Crystal record: Ti3Mo2 (R-3m)

The starting structure is a guess, made by putting other elements into another crystal's structure, and relaxing or resizing it with learned potentials.

r2SCAN: meta-GGA DFT (our DFT code), gave the structure
HSE06: hybrid DFT (our DFT code), relaxed for itself

Computing times, on virtual CPUs of a shared AMD EPYC server
Method | k-points | One run
r2SCAN (our DFT code) | 10×10×10 | 36 s on 1 CPU
rMS-RPBEl (VASP) | 10×10×10 | not given
r2SCAN+SOC (our DFT code) | 10×10×10 | 48 s on 2 CPUs
HSE06 (our DFT code) | 8×8×8 | 33 s on 4 CPUs
PBEsol+DMFT (w2dynamics) | 12×12×12 | not given
One run is the wall time to compute the 5-atom cell from scratch, at fixed geometry with those k-points, plus any analysis of its bands, orbitals and charges, which differs between methods. DMFT's k-points and times are for primitive cells, which can have fewer atoms, and one run covers its bands and all the iterations of its loop.

The plasma energy is the unscreened one, from the bands' slopes on the Fermi surface, which was sampled on a fine grid of its own, and not on the k-mesh. It is not the plasmon's energy, which is shifted by transitions between bands. Among metals that have been measured, Drude fits to optical data mostly come within 10% of such values for simple and noble metals. They are up to about 40% lower for transition metals and their compounds, and lower still for strongly correlated ones. The mean over directions is a root mean square. The resistivity is only the part that phonons cause in a perfect, ordered crystal, by the Boltzmann equation with harmonic phonons and no thermal expansion. In tests, half of 74 compounds measured 1.1 to 2 times r2SCAN's value, or 1.2 to 2.1 times PBEsol's, in part from their defects. A quarter measured more, carbides often several times as much, and a few about a third less than was computed. With a mean free path under about 3 nm a real metal's resistivity begins to saturate. That is left out, and may be why PBEsol puts titanium's and vanadium's about 25% high. Vanadium's is 60% high in r2SCAN, which makes its coupling too strong. The mean over directions is the inverse of the mean conductivity, and is near a polycrystal's value. HSE06 tends to make a metal's bands too wide and its moments too large, so a GGA is often nearer to measurement.

data_Ti3Mo2
_symmetry_space_group_name_H-M 'R-3m'
_symmetry_Int_Tables_number 166
_cell_length_a 4.493
_cell_length_b 4.493
_cell_length_c 13.894
_cell_angle_alpha 90
_cell_angle_beta 90
_cell_angle_gamma 120
loop_
_atom_site_label
_atom_site_fract_x
_atom_site_fract_y
_atom_site_fract_z
Ti1 0 0 0
Ti2 0 0 0.2114
Mo1 0 0 0.4089

Method | Formation energy (eV/atom) | Volume per atom (Å³) | Resistivity from phonons at 300 K (mean over directions), in μΩ cm | Drude plasma energy (mean over directions), in eV
r2SCAN | −0.112 | 16.20 | 55.7 | 3.96
HSE06 | −0.089 | 16.17 | n/a | n/a

It has no band gap in r2SCAN, and the states at the Fermi level are mainly Ti d and Mo d. It has none in HSE06 either. The machine-learned potential SevenNet-0 disagrees on the formation energy, giving −0.319 eV/atom. Dynamical mean-field theory (PBEsol+DMFT in w2dynamics; U = 3.2 eV and J = 0.53 eV on Mo d; U = 3.7 eV and J = 0.57 eV on Ti d) describes the paramagnet at 600 K. Such results depend on U and J. The paramagnet is a Fermi liquid. It has a mass enhancement of 1.2 and no large unscreened d moment.

At 0 K, r2SCAN finds no imaginary vibration in a supercell of 320 atoms.